Relaxed structures from a DFT study of a Ge dangling bond (backed by two Si and one Ge) near the interface of SiO2 on relaxed Si0.25Ge0.75(001)

They can include metastable forms and reference structures, such as a clean host or a free molecule. Learned potentials proposed many of the starting structures, and made any amorphous part.

A reaction's end (Ge70H4O72Si66), relaxed in HSE06:
212
Lattice="11.2212 0 0 0 11.2212 0 0.0683 0.5976 30.4881" pbc="T T T"
O 10.568 5.574 0.119
O 11.141 0.311 0.372
Ge 6.681 1.17 0.5
Ge 1.674 7.418 0.492
O 5.38 9.294 0.465
O 3.587 11.117 0.455
Si 4.802 4.826 0.728
Si 6.687 6.379 0.744
Si 0.974 1.482 0.806
Si 10.089 10.366 0.834
Si 9.637 4.499 0.902
Si 5.886 8.371 1.723
Si 2.766 0.379 1.82
Ge 5.676 2.933 1.929
Ge 2.911 5.816 1.882
Ge 8.346 0.186 2.033
Ge 0.107 8.641 1.969
Ge 11.061 3.038 2.108
Ge 8.316 5.752 2.34
Ge 4.176 1.607 3.331
Ge 1.463 4.406 3.338
Ge 4.302 7.268 3.289
Ge 7.053 9.819 3.327
Ge 1.587 10.03 3.318
Ge 9.868 7.276 3.431
Ge 9.714 1.598 3.517
Ge 7.014 4.187 3.593
Ge 0.041 0.138 4.746
Si 2.921 8.628 4.748
Ge 5.59 11.307 4.687
Si 2.834 3.008 4.761
Ge 5.572 5.747 4.79
Ge 0.036 5.784 4.781
Si 8.482 8.615 4.831
Si 8.443 2.94 4.992
Ge 1.44 1.597 6.134
Ge 1.479 7.226 6.124
Ge 7.066 7.168 6.144
Ge 6.999 1.486 6.189
Si 4.179 4.366 6.174
Si 9.864 4.382 6.204
Si 4.235 9.976 6.158
Si 9.861 9.984 6.171
Ge 2.85 0.159 7.546
Ge 5.637 8.595 7.539
Ge 0.033 2.985 7.57
Ge 5.593 2.962 7.551
Ge 2.825 5.775 7.564
Ge 8.464 5.766 7.578
Ge 0.032 8.598 7.559
Ge 8.467 11.346 7.581
Ge 4.207 1.582 9.012
Ge 9.844 1.578 8.993
Ge 7.054 4.334 8.983
Ge 1.442 4.362 9.005
Ge 4.227 7.199 8.976
Ge 9.835 7.2 9.005
Ge 1.458 9.975 9
Ge 7.057 9.953 8.999
Si 2.847 2.998 10.4
Si 8.473 2.972 10.381
Ge 11.218 5.742 10.402
Ge 5.613 5.755 10.374
Si 2.861 8.588 10.39
Si 8.437 8.589 10.394
Ge 0.028 11.378 10.413
Ge 5.641 11.379 10.401
Si 9.809 9.963 11.736
Ge 1.466 1.613 11.797
Ge 7.086 1.601 11.785
Si 9.821 4.331 11.774
Si 4.215 4.371 11.764
Ge 1.455 7.159 11.755
Ge 7.031 7.183 11.768
Si 4.24 9.964 11.753
Ge 8.425 5.725 13.141
Ge 11.183 8.547 13.084
Ge 2.911 11.387 13.149
Ge 11.242 3.013 13.213
Ge 5.659 3.057 13.154
Ge 2.83 5.719 13.2
Ge 5.587 8.575 13.187
Ge 8.488 11.368 13.178
Ge 1.394 9.959 14.415
Ge 9.836 7.094 14.548
Ge 4.343 1.61 14.573
Ge 9.842 1.604 14.629
Ge 4.138 7.192 14.636
Ge 7.089 9.924 14.573
Ge 1.449 4.348 14.723
Ge 7.001 4.461 14.678
Si 8.511 8.532 15.926
Si 2.659 8.6 15.918
Ge 0.089 11.353 15.941
Si 2.887 2.877 16.033
Si 8.431 3.021 15.983
Ge 5.761 11.373 15.991
Ge 11.24 5.823 16.128
Ge 5.57 5.921 16.136
Ge 3.772 10.379 17.022
Si 2.047 0.87 17.113
Si 10.313 9.522 17.099
Si 7.216 1.559 17.339
Si 0.828 7.841 17.255
Si 4.268 4.297 17.37
Si 7.068 7.388 17.423
Ge 9.912 4.205 17.48
H 10.932 3.159 17.958
O 8.411 0.917 18.296
O 7.762 6.276 18.372
Si 5.544 2.671 18.532
O 3.306 5.078 18.49
O 6.497 8.54 18.457
H 3.974 10.023 18.492
O 9.894 9.961 18.632
O 1.861 0.825 18.771
O 1.011 7.71 18.904
O 4.362 1.611 18.955
Si 8.889 5.496 19.222
Si 9.01 11.091 19.374
O 0.906 5.226 19.644
Si 2.932 1.596 19.708
Si 2.395 4.634 19.753
O 9.95 6.595 19.783
O 2.291 3.054 19.851
O 6.203 3.182 19.919
Si 6.659 9.159 19.947
Si 0.328 6.703 19.972
O 7.714 10.373 20.032
O 9.969 0.617 20.467
O 8.15 4.817 20.501
O 5.216 9.695 20.48
Si 6.707 4.264 20.984
O 7.146 8.013 20.999
O 2.998 5.139 21.15
O 5.59 5.429 21.054
O 3.195 1.004 21.17
O 3.984 7.521 21.275
O 0.67 7.147 21.481
Si 4.231 5.987 21.707
Si 4.43 9.005 21.727
Si 10.571 11.479 21.938
O 3.139 9.844 22.189
O 10.074 9.966 22.174
O 0.96 11.471 22.172
O 6.853 3.495 22.382
Si 2.567 11.357 22.365
Si 6.938 8.007 22.607
O 5.546 8.808 22.91
O 9.924 1.254 23.025
Si 0.506 6.903 23.065
O 6.894 6.497 23.163
O 4.213 5.836 23.314
O 11.022 5.488 23.385
O 8.152 8.696 23.363
Si 9.672 9.152 23.493
O 10.75 7.997 23.71
O 3.105 0.657 23.8
O 1.926 6.998 23.81
Si 6.579 3.054 23.903
O 5.213 2.218 24.055
O 7.738 2.027 24.346
Si 9.347 1.961 24.354
O 9.889 3.456 24.381
Si 3.207 6.308 24.492
Si 10.142 5.002 24.649
Si 7.17 5.928 24.656
O 6.561 4.427 24.782
O 8.768 5.831 24.829
O 9.674 10.064 24.787
Si 4.093 1.383 24.862
O 2.805 5.016 25.353
O 3.934 7.389 25.441
O 9.81 1.212 25.711
O 3.211 2.448 25.683
O 6.526 6.989 25.709
O 4.758 11.58 25.944
O 10.97 5.179 26.016
Si 10.226 10.905 26.004
O 0.618 10.774 26.115
Si 3.228 3.879 26.407
Si 5.191 7.596 26.437
O 5.222 9.161 26.863
O 4.657 4.196 27.082
Si 4.511 10.585 27.213
O 9.584 10.297 27.36
O 2.906 10.437 27.373
Si 1.425 11.027 27.499
O 2.189 3.839 27.616
Si 10.731 5.087 27.6
O 1.325 1.38 27.8
O 5.011 6.717 27.784
O 9.229 5.588 27.961
O 10.944 3.561 28.139
Si 5.24 5.172 28.222
O 6.801 4.767 28.347
O 0.582 6.091 28.292
Si 1.176 2.866 28.38
Si 10.305 9.754 28.699
O 0.641 10.233 28.671
O 5.04 11.161 28.653
O 10.351 8.158 28.872
Si 8.072 5.438 29.074
Si 0.178 7.082 29.511
H 7.436 2.32 29.744
O 4.524 4.988 29.658
O 7.534 6.833 29.749
O 1.554 2.832 29.942
O 9.502 10.387 29.941
O 8.67 4.483 30.258
Si 5.104 11.333 30.289
H 2.751 9.033 30.448

A reaction's end (Ge70H4O72Si66), relaxed in HSE06:
212
Lattice="11.2212 0 0 0 11.2212 0 0.0683 0.5976 30.4881" pbc="T T T"
O 10.56 5.581 0.11
O 11.141 0.312 0.372
Ge 6.68 1.172 0.5
Ge 1.669 7.419 0.487
O 5.379 9.296 0.464
O 3.587 11.119 0.455
Si 4.801 4.826 0.729
Si 6.685 6.381 0.741
Si 0.975 1.484 0.805
Si 10.088 10.368 0.834
Si 9.635 4.502 0.897
Si 5.886 8.372 1.721
Si 2.766 0.381 1.819
Ge 5.677 2.934 1.93
Ge 2.909 5.818 1.878
Ge 8.346 0.188 2.033
Ge 0.106 8.643 1.968
Ge 11.061 3.042 2.103
Ge 8.316 5.754 2.337
Ge 4.176 1.608 3.332
Ge 1.463 4.407 3.336
Ge 4.301 7.27 3.286
Ge 7.053 9.819 3.326
Ge 1.588 10.031 3.316
Ge 9.868 7.276 3.43
Ge 9.716 1.602 3.513
Ge 7.016 4.189 3.592
Ge 0.042 0.141 4.743
Si 2.921 8.629 4.746
Ge 5.59 11.305 4.688
Si 2.834 3.009 4.76
Ge 5.573 5.749 4.787
Ge 0.035 5.785 4.78
Si 8.482 8.616 4.83
Si 8.447 2.944 4.99
Ge 1.441 1.597 6.134
Ge 1.479 7.227 6.121
Ge 7.066 7.168 6.144
Ge 7.003 1.488 6.183
Si 4.181 4.367 6.172
Si 9.867 4.384 6.208
Si 4.234 9.975 6.16
Si 9.862 9.986 6.168
Ge 2.849 0.159 7.547
Ge 5.597 2.962 7.544
Ge 5.637 8.593 7.542
Ge 0.037 2.985 7.573
Ge 2.825 5.776 7.561
Ge 8.464 5.769 7.581
Ge 0.033 8.6 7.555
Ge 8.47 11.35 7.577
Ge 4.213 1.583 9.005
Ge 9.847 1.576 8.996
Ge 7.056 4.331 8.982
Ge 1.448 4.364 9.007
Ge 4.225 7.194 8.979
Ge 9.837 7.207 9.004
Ge 1.455 9.973 9.002
Ge 7.058 9.959 8.992
Si 2.863 2.999 10.397
Si 8.476 2.973 10.382
Ge 5.611 5.743 10.375
Ge 11.22 5.746 10.398
Si 2.858 8.585 10.392
Si 8.439 8.604 10.389
Ge 0.028 11.374 10.42
Ge 5.641 11.378 10.399
Ge 7.03 7.189 11.743
Ge 1.484 1.609 11.786
Ge 7.085 1.6 11.784
Si 9.826 4.335 11.771
Si 4.223 4.359 11.784
Ge 1.455 7.157 11.759
Si 4.24 9.963 11.752
Si 9.805 9.968 11.754
Ge 8.431 5.753 13.117
Ge 11.175 8.535 13.091
Ge 0.057 3.024 13.19
Ge 5.677 3.043 13.181
Ge 2.823 5.707 13.205
Ge 5.583 8.562 13.172
Ge 2.913 11.381 13.155
Ge 8.483 11.389 13.196
Ge 1.381 9.96 14.413
Ge 4.34 1.601 14.601
Ge 9.866 1.646 14.614
Ge 9.848 7.068 14.568
Ge 4.132 7.186 14.63
Ge 7.095 9.893 14.563
Ge 1.435 4.36 14.743
Ge 7.02 4.496 14.67
Si 8.502 8.503 15.924
Si 2.606 8.553 15.905
Ge 0.07 11.356 15.938
Si 2.863 2.863 16.047
Si 8.721 3.329 15.953
Ge 5.668 11.236 15.987
Ge 5.566 5.922 16.135
H 7.604 2.112 16.239
Ge 11.144 5.711 16.197
Si 2.009 0.867 17.134
Si 10.303 9.502 17.079
Ge 3.677 10.319 17.052
Si 0.779 7.781 17.237
Si 4.247 4.3 17.363
Si 7.084 7.344 17.433
Si 7.04 1.332 17.461
Ge 10.233 3.881 17.776
O 8.383 0.876 18.275
O 7.781 6.209 18.34
O 3.302 5.07 18.502
O 6.515 8.496 18.474
H 3.934 9.972 18.516
Si 5.505 2.696 18.565
O 9.9 9.948 18.619
O 1.838 0.821 18.793
O 0.994 7.712 18.888
O 4.332 1.63 18.983
Si 8.935 5.431 19.179
Si 9.018 11.062 19.372
Si 2.897 1.604 19.73
O 0.911 5.249 19.68
Si 2.388 4.639 19.771
O 9.936 6.598 19.763
O 2.259 3.06 19.872
O 6.218 3.191 19.92
Si 0.306 6.723 19.971
Si 6.668 9.128 19.956
O 7.713 10.357 20.021
O 9.964 0.606 20.457
O 8.165 4.824 20.5
O 5.226 9.677 20.48
Si 6.73 4.279 20.986
O 7.162 8.005 21.021
O 5.601 5.433 21.058
O 3.173 1.01 21.188
O 3.012 5.126 21.163
O 3.985 7.516 21.283
O 0.648 7.184 21.479
Si 4.241 5.982 21.716
Si 4.434 8.999 21.732
Si 10.561 11.471 21.936
O 3.146 9.843 22.19
O 10.04 9.967 22.172
O 0.949 11.443 22.179
O 6.856 3.497 22.382
Si 2.558 11.347 22.376
Si 6.94 7.999 22.625
O 5.549 8.806 22.917
O 9.922 1.26 23.012
Si 0.502 6.925 23.062
O 6.887 6.489 23.175
O 4.221 5.836 23.324
O 11.011 5.514 23.383
O 8.151 8.679 23.395
Si 9.665 9.158 23.505
O 10.764 8.025 23.73
O 3.095 0.65 23.81
O 1.93 7.002 23.796
Si 6.579 3.05 23.9
O 5.212 2.211 24.047
O 7.739 2.022 24.343
Si 9.348 1.97 24.342
O 9.881 3.468 24.353
Si 3.204 6.311 24.491
Si 10.136 5.01 24.644
Si 7.164 5.92 24.668
O 6.561 4.417 24.79
O 8.763 5.835 24.842
O 9.664 10.091 24.784
Si 4.092 1.383 24.862
O 2.795 5.02 25.351
O 3.926 7.392 25.446
O 9.826 1.234 25.703
O 3.212 2.453 25.679
O 6.515 6.98 25.72
O 4.758 11.583 25.945
O 10.967 5.168 26.011
Si 10.228 10.923 26.003
O 0.618 10.778 26.112
Si 3.224 3.884 26.403
Si 5.183 7.595 26.443
O 5.22 9.162 26.864
O 4.652 4.204 27.079
Si 4.511 10.587 27.214
O 9.585 10.318 27.359
O 2.906 10.439 27.372
Si 1.425 11.03 27.497
O 2.187 3.842 27.614
Si 10.727 5.086 27.596
O 1.325 1.383 27.797
O 4.998 6.722 27.793
O 9.226 5.587 27.956
O 10.943 3.562 28.142
Si 5.234 5.175 28.223
O 6.796 4.772 28.344
O 0.577 6.095 28.284
Si 1.175 2.868 28.38
Si 10.304 9.762 28.695
O 0.64 10.237 28.67
O 5.04 11.164 28.653
O 10.348 8.165 28.86
Si 8.068 5.44 29.071
Si 0.172 7.087 29.502
H 7.436 2.322 29.744
O 4.521 4.983 29.66
O 7.533 6.836 29.746
O 1.557 2.832 29.94
O 9.502 10.39 29.941
O 8.666 4.485 30.255
Si 5.104 11.335 30.289
H 2.742 9.036 30.439
